Relaxed surfaces of Fe6Ge2Mn3Ga3 (Pmm2)

Miller indices refer to the conventional cell with roughly a = 3.7 Å, b = 3.7 Å, c = 26.0 Å. A slab's termination, or an adsorbate's site, needn't be the most stable one. Unless it was free, the lattice is the bulk crystal's, which may come from another functional.

A (001) slab (12 Fe, 6 Ga, 4 Ge and 6 Mn atoms, net moment 44.3 μB), relaxed in RPBE with the first 20 atoms held:
28
Lattice="3.7198 0 0 0 3.7533 0 0 0 38.5305" pbc="T T F"
Ga 0 0 11.078
Mn 1.86 1.877 11.072
Mn 1.86 0 13.034
Ga 0 1.877 13.036
Ga 0 0 15.007
Mn 1.86 1.877 15.01
Fe 1.86 0 16.958
Ga 0 1.877 16.97
Fe 1.86 1.877 18.731
Fe 0 0 18.769
Ge 0 1.877 20.54
Fe 1.86 0 20.568
Fe 0 0 22.349
Fe 1.86 1.877 22.349
Fe 1.86 0 24.149
Ge 0 1.877 24.145
Fe 0 0 25.945
Fe 1.86 1.877 25.944
Fe 1.86 0 27.744
Ge 0 1.877 27.744
Ga 0 0 6.928
Mn 1.86 1.877 7.116
Ga 0 1.877 9.038
Mn 1.86 0 9.143
Fe 0 0 29.523
Fe 1.86 1.877 29.521
Mn 1.86 0 31.366
Ge 0 1.877 31.365

A (001) slab with N added as an adsorbate (24 Fe, 12 Ga, 8 Ge, 12 Mn and 1 N atoms, net moment 87.8 μB), relaxed in RPBE with the first 48 atoms held:
57
Lattice="3.7198 3.7533 0 -3.7198 3.7533 0 0 0 38.5305" pbc="T T F"
Ge 0 1.877 5.915
Mn -1.86 3.753 5.914
Mn 1.86 3.753 5.914
Ge 0 5.63 5.915
Fe 0 0 7.758
Fe -1.86 1.877 7.759
Fe 1.86 1.877 7.759
Fe 0 3.753 7.758
Ge 0 1.877 9.536
Fe -1.86 3.753 9.536
Fe 1.86 3.753 9.536
Ge 0 5.63 9.536
Fe 0 0 11.335
Fe -1.86 1.877 11.337
Fe 1.86 1.877 11.337
Fe 0 3.753 11.335
Ge 0 1.877 13.135
Fe -1.86 3.753 13.132
Fe 1.86 3.753 13.132
Ge 0 5.63 13.135
Fe 0 0 14.932
Fe -1.86 1.877 14.931
Fe 1.86 1.877 14.931
Fe 0 3.753 14.932
Ge 0 1.877 16.74
Fe -1.86 3.753 16.712
Fe 1.86 3.753 16.712
Ge 0 5.63 16.74
Fe 0 0 18.511
Fe -1.86 1.877 18.549
Fe 1.86 1.877 18.549
Fe 0 3.753 18.511
Ga 0 1.877 20.31
Fe -1.86 3.753 20.323
Fe 1.86 3.753 20.323
Ga 0 5.63 20.31
Ga 0 0 22.273
Mn -1.86 1.877 22.271
Mn 1.86 1.877 22.271
Ga 0 3.753 22.273
Ga 0 1.877 24.245
Mn -1.86 3.753 24.247
Mn 1.86 3.753 24.247
Ga 0 5.63 24.245
Ga 0 0 26.203
Mn -1.86 1.877 26.208
Mn 1.86 1.877 26.208
Ga 0 3.753 26.203
Mn 1.86 3.753 28.137
Ga 0 1.877 28.208
Mn -1.86 3.753 28.205
Ga 0 5.63 28.208
Mn 1.86 1.931 30.052
Mn 1.86 5.575 30.052
N -1.86 3.753 30.297
Ga 0.157 3.753 30.599
Ga 3.563 3.753 30.599

A (001) slab with O added as an adsorbate (24 Fe, 12 Ga, 8 Ge, 12 Mn and 1 O atoms, net moment 88.6 μB), relaxed in RPBE with the first 48 atoms held:
57
Lattice="3.7198 3.7533 0 -3.7198 3.7533 0 0 0 38.5305" pbc="T T F"
Ge 0 1.877 5.915
Mn -1.86 3.753 5.914
Mn 1.86 3.753 5.914
Ge 0 5.63 5.915
Fe 0 0 7.758
Fe -1.86 1.877 7.759
Fe 1.86 1.877 7.759
Fe 0 3.753 7.758
Ge 0 1.877 9.536
Fe -1.86 3.753 9.536
Fe 1.86 3.753 9.536
Ge 0 5.63 9.536
Fe 0 0 11.335
Fe -1.86 1.877 11.337
Fe 1.86 1.877 11.337
Fe 0 3.753 11.335
Ge 0 1.877 13.135
Fe -1.86 3.753 13.132
Fe 1.86 3.753 13.132
Ge 0 5.63 13.135
Fe 0 0 14.932
Fe -1.86 1.877 14.931
Fe 1.86 1.877 14.931
Fe 0 3.753 14.932
Ge 0 1.877 16.74
Fe -1.86 3.753 16.712
Fe 1.86 3.753 16.712
Ge 0 5.63 16.74
Fe 0 0 18.511
Fe -1.86 1.877 18.549
Fe 1.86 1.877 18.549
Fe 0 3.753 18.511
Ga 0 1.877 20.31
Fe -1.86 3.753 20.323
Fe 1.86 3.753 20.323
Ga 0 5.63 20.31
Ga 0 0 22.273
Mn -1.86 1.877 22.271
Mn 1.86 1.877 22.271
Ga 0 3.753 22.273
Ga 0 1.877 24.245
Mn -1.86 3.753 24.247
Mn 1.86 3.753 24.247
Ga 0 5.63 24.245
Ga 0 0 26.203
Mn -1.86 1.877 26.208
Mn 1.86 1.877 26.208
Ga 0 3.753 26.203
Ga 0 1.877 28.18
Mn -1.86 3.753 28.207
Mn 1.86 3.753 28.207
Ga 0 5.63 28.187
Mn -1.845 5.63 30.216
Mn 1.845 5.63 30.216
Ga 0 3.815 30.37
Ga 0 7.445 30.37
O 0 1.877 31.17

A (001) slab (24 Fe, 12 Ga, 8 Ge and 12 Mn atoms, net moment 88.6 μB), relaxed in RPBE with the first 48 atoms held:
56
Lattice="3.7198 3.7533 0 -3.7198 3.7533 0 0 0 38.5305" pbc="T T F"
Ge 0 1.877 5.915
Mn -1.86 3.753 5.914
Mn 1.86 3.753 5.914
Ge 0 5.63 5.915
Fe 0 0 7.758
Fe -1.86 1.877 7.759
Fe 1.86 1.877 7.759
Fe 0 3.753 7.758
Ge 0 1.877 9.536
Fe -1.86 3.753 9.536
Fe 1.86 3.753 9.536
Ge 0 5.63 9.536
Fe 0 0 11.335
Fe -1.86 1.877 11.337
Fe 1.86 1.877 11.337
Fe 0 3.753 11.335
Ge 0 1.877 13.135
Fe -1.86 3.753 13.132
Fe 1.86 3.753 13.132
Ge 0 5.63 13.135
Fe 0 0 14.932
Fe -1.86 1.877 14.931
Fe 1.86 1.877 14.931
Fe 0 3.753 14.932
Ge 0 1.877 16.74
Fe -1.86 3.753 16.712
Fe 1.86 3.753 16.712
Ge 0 5.63 16.74
Fe 0 0 18.511
Fe -1.86 1.877 18.549
Fe 1.86 1.877 18.549
Fe 0 3.753 18.511
Ga 0 1.877 20.31
Fe -1.86 3.753 20.323
Fe 1.86 3.753 20.323
Ga 0 5.63 20.31
Ga 0 0 22.273
Mn -1.86 1.877 22.271
Mn 1.86 1.877 22.271
Ga 0 3.753 22.273
Ga 0 1.877 24.245
Mn -1.86 3.753 24.247
Mn 1.86 3.753 24.247
Ga 0 5.63 24.245
Ga 0 0 26.203
Mn -1.86 1.877 26.208
Mn 1.86 1.877 26.208
Ga 0 3.753 26.203
Mn -1.86 3.753 28.139
Mn 1.86 3.753 28.139
Ga 0 1.877 28.244
Ga 0 5.63 28.243
Mn -1.86 1.877 30.17
Mn 1.86 1.877 30.17
Ga 0 0 30.356
Ga 0 3.753 30.356
